Relaxed structures: SrCo2Ga3

One point defect at a time was put into SrCo2Ga3: Sr vacancy; Co interstitial. The perfect cell has 24 atoms. Its lattice was held, and the atoms relaxed.

SrCo2Ga3 (Cmcm), relaxed in r2SCAN+rVV10:
{"group": "Cmcm", "cell": {"a": 10.069, "b": 7.587, "c": 5.21}, "sites": [["Co", "8e", 0.197, 0.5, 0], ["Ga", "4c", 0, 0.4378, 0.75], ["Ga", "8g", 0.2004, 0.2223, 0.75], ["Sr", "4c", 0, 0.1558, 0.25]]}

A neutral Sr vacancy in SrCo2Ga3 (Cmcm), 24-atom cell, relaxed in r2SCAN:
{"group": "Imm2", "cell": {"a": 10.115, "b": 10.458, "c": 7.612}, "sites": [["Co", "8e", 0.1937, 0.376, 0.4991], ["Co", "8e", 0.1977, 0.1263, 0.4954], ["Ga", "2a", 0, 0, 0.4902], ["Ga", "2b", 0, 0.5, 0.4348], ["Ga", "4c", 0.2126, 0, 0.2303], ["Ga", "4c", 0.2311, 0.5, 0.2362], ["Ga", "4d", 0, 0.2504, 0.5551], ["Ga", "8e", 0.2025, 0.2481, 0.7726], ["Sr", "2b", 0, 0.5, 0.8546], ["Sr", "4d", 0, 0.2224, 0.1322]]}

A neutral Sr vacancy in SrCo2Ga3 (Cmcm), 24-atom cell, relaxed in PBEsol:
{"group": "Imm2", "cell": {"a": 10.015, "b": 10.413, "c": 7.596}, "sites": [["Co", "8e", 0.1953, 0.376, 0.4998], ["Co", "8e", 0.1991, 0.1265, 0.4958], ["Ga", "2a", 0, 0, 0.4913], ["Ga", "2b", 0, 0.5, 0.4355], ["Ga", "4c", 0.21, 0, 0.2304], ["Ga", "4c", 0.2306, 0.5, 0.2366], ["Ga", "4d", 0, 0.2507, 0.5517], ["Ga", "8e", 0.2014, 0.248, 0.7728], ["Sr", "2b", 0, 0.5, 0.8527], ["Sr", "4d", 0, 0.2247, 0.1325]]}

A neutral Sr vacancy in SrCo2Ga3 (Cmcm), 24-atom cell, relaxed in r2SCAN+rVV10:
{"group": "Imm2", "cell": {"a": 10.069, "b": 10.42, "c": 7.587}, "sites": [["Co", "8e", 0.1942, 0.376, 0.4993], ["Co", "8e", 0.1982, 0.1264, 0.4952], ["Ga", "2a", 0, 0, 0.4902], ["Ga", "2b", 0, 0.5, 0.4339], ["Ga", "4c", 0.2113, 0, 0.2299], ["Ga", "4c", 0.23, 0.5, 0.2357], ["Ga", "4d", 0, 0.2505, 0.5552], ["Ga", "8e", 0.2014, 0.2479, 0.7731], ["Sr", "2b", 0, 0.5, 0.8544], ["Sr", "4d", 0, 0.2239, 0.1327]]}

A neutral Co interstitial in SrCo2Ga3 (Cmcm), 24-atom cell, spin-polarized, relaxed in r2SCAN:
25
Lattice="0 7.6123 0 -5.0577 3.8062 5.2292 5.0577 -3.8062 5.2292" pbc="T T T"
Sr -0.125 1.435 1.307
Ga 0.236 4.33 1.307
Co -1.86 3.781 2.559
Co 2.13 3.681 2.68
Ga 3.131 -2.148 3.875
Ga 2.119 1.569 3.885
Ga -1.927 1.658 3.969
Ga 0.101 3.28 3.965
Ga -2.939 5.375 3.959
Sr 0.031 6.413 4.067
Co -1.93 3.671 5.234
Co 2.147 3.742 5.198
Co -2.927 7.487 5.164
Co 3.198 -0.025 5.285
Sr 0.576 1.172 6.536
Ga 3.412 2.221 6.536
Ga -3.75 2.892 6.536
Ga 0.062 4.212 6.536
Ga -1.983 5.771 6.536
Ga 2.014 5.845 6.536
Co -2.067 9.07 6.536
Co -1.93 3.671 7.839
Co 2.147 3.742 7.875
Sr 0.031 6.413 9.006
Ga 0.101 3.28 9.108

A neutral Co interstitial in SrCo2Ga3 (Cmcm), 24-atom cell, spin-polarized, relaxed in PBEsol:
25
Lattice="0 7.5962 0 -5.0075 3.7981 5.2065 5.0075 -3.7981 5.2065" pbc="T T T"
Sr -0.113 1.423 1.302
Ga 0.188 4.309 1.302
Co 2.035 3.616 2.636
Co -1.838 3.752 2.577
Ga 3.063 -2.167 3.802
Ga 2.143 1.586 3.877
Ga 0.092 3.329 3.942
Ga -2.864 5.384 3.933
Ga -1.944 1.632 4.008
Sr 0.033 6.427 4.035
Co 3.17 -0.046 5.233
Co -1.875 3.683 5.229
Co 2.112 3.746 5.179
Co -2.972 7.414 5.174
Sr 0.559 1.18 6.508
Ga 3.346 2.215 6.508
Ga -3.666 2.852 6.508
Ga 0.11 4.186 6.508
Ga -1.941 5.778 6.508
Ga 2.02 5.867 6.508
Co -2.018 8.987 6.508
Co -1.875 3.683 7.787
Co 2.112 3.746 7.837
Sr 0.033 6.427 8.981
Ga 0.092 3.329 9.074

A neutral Co interstitial in SrCo2Ga3 (Cmcm), 24-atom cell, spin-polarized, relaxed in r2SCAN+rVV10:
25
Lattice="0 7.5874 0 -5.0345 3.7937 5.2102 5.0345 -3.7937 5.2102" pbc="T T T"
Sr -0.117 1.426 1.303
Ga 0.229 4.308 1.303
Co -1.857 3.768 2.552
Co 2.121 3.672 2.665
Ga 3.122 -2.142 3.865
Ga 2.102 1.567 3.869
Ga -2.932 5.361 3.946
Ga -1.912 1.651 3.951
Ga 0.1 3.273 3.951
Sr 0.031 6.396 4.057
Co -1.928 3.66 5.217
Co 2.139 3.73 5.18
Co -2.913 7.466 5.15
Co 3.178 -0.025 5.264
Sr 0.578 1.161 6.513
Ga 3.404 2.216 6.513
Ga -3.744 2.867 6.513
Ga 0.063 4.191 6.513
Ga -1.969 5.755 6.513
Ga 2.006 5.825 6.513
Co -2.043 9.047 6.513
Co -1.928 3.66 7.808
Co 2.139 3.73 7.845
Sr 0.031 6.396 8.969
Ga 0.1 3.273 9.075
